Relaxed structures: R-3m RbLaO2(10-14) on F-43m GaP(100)

2 cells of RbLaO2(10-14) on 4 of GaP(100), with [20-2-1] along [01-1]; the film is strained by +3.2% and −1.3% in the plane and −0.5% along its normal. The learned potential PET-MAD placed the film on the substrate, for up to three pairs of terminations. DFT then relaxed up to 6 Å on each side of the interface, with the rest of the substrate held and the rest of the film rigid, and the same atoms of each slab alone.

The interface (28 Ga, 14 La, 28 O, 28 P and 14 Rb atoms), relaxed in r2SCAN+rVV10:
112
Lattice="0 7.6854 0 -7.6854 0 0 0 0 50.4" pbc="T T F"
Ga -5.764 1.923 7.386
Ga -1.921 5.766 7.386
P -1.918 0.254 7.516
P -1.916 3.591 7.516
P -5.761 4.096 7.516
P -5.759 7.434 7.516
Ga -7.683 3.841 8.964
Ga -3.838 3.842 8.963
Ga -7.681 7.685 8.963
Ga -3.84 7.684 8.964
P -7.679 1.92 10.348
P -3.845 1.92 10.347
P -3.836 5.762 10.348
P -0.002 5.763 10.347
Ga -5.759 1.921 11.703
Ga -1.92 1.922 11.695
Ga -5.763 5.765 11.695
Ga -1.917 5.763 11.703
P -5.764 0 13.056
P -1.921 0 13.056
P -5.764 3.843 13.056
P -1.921 3.843 13.056
Ga -3.843 0 14.415
Ga 0 0 14.415
Ga -3.843 3.843 14.415
Ga 0 3.843 14.415
P -3.843 1.921 15.773
P 0 1.921 15.773
P -3.843 5.764 15.773
P 0 5.764 15.773
Ga -5.764 1.921 17.132
Ga -1.921 1.921 17.132
Ga -5.764 5.764 17.132
Ga -1.921 5.764 17.132
P -5.764 0 18.49
P -1.921 0 18.49
P -5.764 3.843 18.49
P -1.921 3.843 18.49
Ga 0 3.849 19.849
Ga -3.842 7.679 19.837
Ga -3.843 3.853 19.856
Ga 0 7.68 19.853
P -3.843 1.91 21.181
P 0 1.924 21.194
P -7.685 5.762 21.224
P -3.842 5.781 21.219
Ga -5.756 1.915 22.54
Ga -1.93 1.921 22.54
Ga -5.761 5.765 22.59
Ga -1.923 5.768 22.59
P -5.984 0.028 24.002
P -1.697 0.034 23.999
P -5.528 3.815 23.963
P -2.156 3.82 23.966
Ga -3.84 0.045 24.734
Ga -7.684 3.741 24.652
O -7.682 3.492 26.532
O -3.838 0.199 26.655
Rb -5.739 5.705 26.737
Rb -1.897 5.733 26.735
La -5.747 1.906 26.78
La -1.94 1.918 26.784
O -3.846 3.15 27.086
O -0.001 0.488 27.214
O -5.728 1.657 29.19
O -1.954 1.661 29.191
Rb -7.681 3.996 29.434
La -3.84 0.124 29.487
La -7.683 0.151 29.457
Rb -3.843 3.941 29.574
O -5.72 6.265 29.715
O -1.959 6.265 29.715
O -7.683 7.652 31.899
O -3.84 7.652 31.899
Rb -5.761 2.249 32.143
Rb -1.919 2.249 32.143
La -5.761 6.091 32.143
La -1.918 6.091 32.143
O -7.682 4.531 32.386
O -3.84 4.531 32.386
O -5.761 5.895 34.574
O -1.918 5.895 34.574
Rb -7.683 0.491 34.818
Rb -3.84 0.491 34.818
La -7.682 4.334 34.818
La -3.84 4.334 34.818
O -5.761 2.773 35.061
O -1.918 2.773 35.061
O -7.683 4.138 37.249
O -3.84 4.138 37.249
La -5.761 2.577 37.493
La -1.918 2.577 37.493
Rb -5.761 6.419 37.493
Rb -1.919 6.419 37.493
O -7.682 1.016 37.737
O -3.84 1.016 37.737
O -5.761 2.427 39.925
O -1.919 2.427 39.925
Rb -7.679 4.666 40.138
Rb -3.837 4.666 40.138
La -3.843 0.903 40.208
La 0 0.903 40.208
O -5.758 6.986 40.443
O -1.915 6.986 40.443
O -3.842 0.692 42.554
O 0.001 0.692 42.554
La -5.761 6.717 42.737
La -1.918 6.717 42.737
O -3.842 5.311 42.857
O 0.001 5.311 42.857
Rb -5.759 2.934 43.054
Rb -1.916 2.934 43.054

The strained slab of R-3m RbLaO2(10-14) alone (14 La, 28 O and 14 Rb atoms), relaxed in r2SCAN+rVV10:
56
Lattice="0 7.6854 0 -7.6854 0 0 0 0 30.24" pbc="T T F"
Rb -5.754 5.748 6.938
Rb -1.911 5.75 6.936
O -7.681 3.376 7.076
O -3.838 3.377 7.077
La -5.761 1.963 7.202
La -1.919 1.964 7.202
O -7.68 0.328 7.371
O -3.837 0.328 7.37
O -5.76 1.713 9.489
O -1.918 1.714 9.489
La -7.681 0.106 9.74
La -3.838 0.104 9.739
Rb -7.681 4.002 9.806
Rb -3.838 3.998 9.808
O -5.76 6.27 9.997
O -1.917 6.27 9.997
O -7.681 7.66 12.201
O -3.839 7.66 12.201
Rb -5.76 2.256 12.445
Rb -1.917 2.256 12.445
La -5.76 6.099 12.444
La -1.917 6.099 12.444
O -7.681 4.538 12.688
O -3.838 4.538 12.688
O -5.76 5.902 14.876
O -1.917 5.902 14.876
Rb -7.681 0.498 15.12
Rb -3.839 0.498 15.12
La -7.681 4.341 15.12
La -3.838 4.341 15.12
O -5.76 2.78 15.363
O -1.917 2.78 15.363
O -7.681 4.145 17.551
O -3.839 4.145 17.551
La -5.76 2.584 17.795
La -1.917 2.584 17.795
Rb -5.76 6.426 17.795
Rb -1.917 6.426 17.795
O -7.681 1.023 18.038
O -3.838 1.023 18.038
O -5.76 2.435 20.226
O -1.917 2.435 20.226
Rb -7.678 4.673 20.44
Rb -3.835 4.673 20.44
La -7.684 0.911 20.51
La -3.842 0.911 20.51
O -5.757 6.993 20.745
O -1.914 6.993 20.745
O -7.684 0.699 22.856
O -3.841 0.699 22.856
La -5.76 6.724 23.038
La -1.917 6.724 23.038
O -7.684 5.318 23.158
O -3.841 5.318 23.158
Rb -5.758 2.941 23.355
Rb -1.915 2.941 23.355

The interface (28 Ga, 14 La, 28 O, 28 P and 14 Rb atoms), relaxed in r2SCAN+rVV10:
112
Lattice="0 7.6854 0 -7.6854 0 0 0 0 51.2" pbc="T T F"
P -1.919 3.831 6.679
P -5.761 7.674 6.679
Ga -4.31 -0.001 8.377
Ga -3.376 3.841 8.372
Ga -0.467 3.842 8.377
Ga -7.219 7.684 8.372
P -7.683 1.92 9.654
P -3.843 1.922 9.654
P -3.841 5.763 9.654
P 0 5.765 9.654
Ga -5.763 1.947 11.035
Ga -1.92 1.894 11.033
Ga -5.763 5.737 11.033
Ga -1.92 5.79 11.035
P -5.765 3.842 12.404
P -1.922 3.842 12.377
P -5.765 7.684 12.377
P -1.922 7.685 12.404
Ga -3.843 0 13.743
Ga 0 0 13.743
Ga -3.843 3.843 13.743
Ga 0 3.843 13.743
P -3.843 1.921 15.101
P 0 1.921 15.101
P -3.843 5.764 15.101
P 0 5.764 15.101
Ga -5.764 1.921 16.46
Ga -1.921 1.921 16.46
Ga -5.764 5.764 16.46
Ga -1.921 5.764 16.46
P -5.764 0 17.819
P -1.921 0 17.819
P -5.764 3.843 17.819
P -1.921 3.843 17.819
Ga -3.843 0 19.177
Ga 0 0 19.177
Ga -3.843 3.843 19.177
Ga 0 3.843 19.177
P -7.679 1.926 20.522
P -3.826 1.919 20.54
P -0.016 5.76 20.535
P -3.846 5.758 20.562
Ga -5.762 1.923 21.878
Ga -1.894 1.926 21.901
Ga -5.798 5.756 21.906
Ga -1.908 5.75 21.938
P -5.889 0.025 23.259
P -1.844 0.028 23.29
P -5.832 3.81 23.284
P -1.817 3.8 23.328
Ga -3.837 4.343 24.32
Ga -3.88 7.283 24.291
Ga -7.627 4.009 24.893
Ga -0.011 7.4 24.854
P -3.74 5.845 26.006
P -7.081 1.731 26.173
O -7.61 1.679 27.723
Rb -1.847 3.796 27.918
Rb -5.505 3.896 28.084
La -1.765 7.52 28.231
O -3.55 1.328 28.253
La -5.388 7.579 28.25
O -7.41 6.215 28.596
O -3.607 6.071 28.725
O -5.524 7.538 30.61
O -1.651 7.512 30.588
Rb -7.46 2.132 30.852
Rb -3.579 2.093 30.923
La -7.433 5.935 30.923
La -3.589 5.924 31.013
O -5.519 4.378 31.211
O -1.665 4.381 31.221
O -7.434 5.749 33.4
O -3.592 5.749 33.4
Rb -5.513 0.345 33.643
Rb -1.67 0.345 33.643
La -5.513 4.188 33.643
La -1.67 4.188 33.643
O -7.434 2.627 33.887
O -3.591 2.627 33.887
O -5.513 3.992 36.075
O -1.67 3.992 36.075
La -7.434 2.431 36.318
La -3.591 2.431 36.318
Rb -7.435 6.273 36.319
Rb -3.592 6.273 36.319
O -5.513 0.87 36.562
O -1.67 0.87 36.562
O -7.434 2.234 38.75
O -3.592 2.234 38.75
La -5.513 0.673 38.994
La -1.67 0.673 38.994
Rb -5.513 4.516 38.994
Rb -1.67 4.516 38.994
O -7.434 6.798 39.237
O -3.591 6.798 39.237
O -5.513 0.524 41.425
O -1.671 0.524 41.425
Rb -7.431 2.763 41.639
Rb -3.588 2.763 41.639
La -7.438 6.686 41.709
La -3.595 6.686 41.709
O -5.51 5.082 41.944
O -1.667 5.082 41.944
O -7.437 6.474 44.055
O -3.594 6.474 44.055
La -5.513 4.813 44.237
La -1.67 4.813 44.237
O -7.437 3.407 44.357
O -3.594 3.407 44.357
Rb -5.511 1.031 44.554
Rb -1.668 1.031 44.554
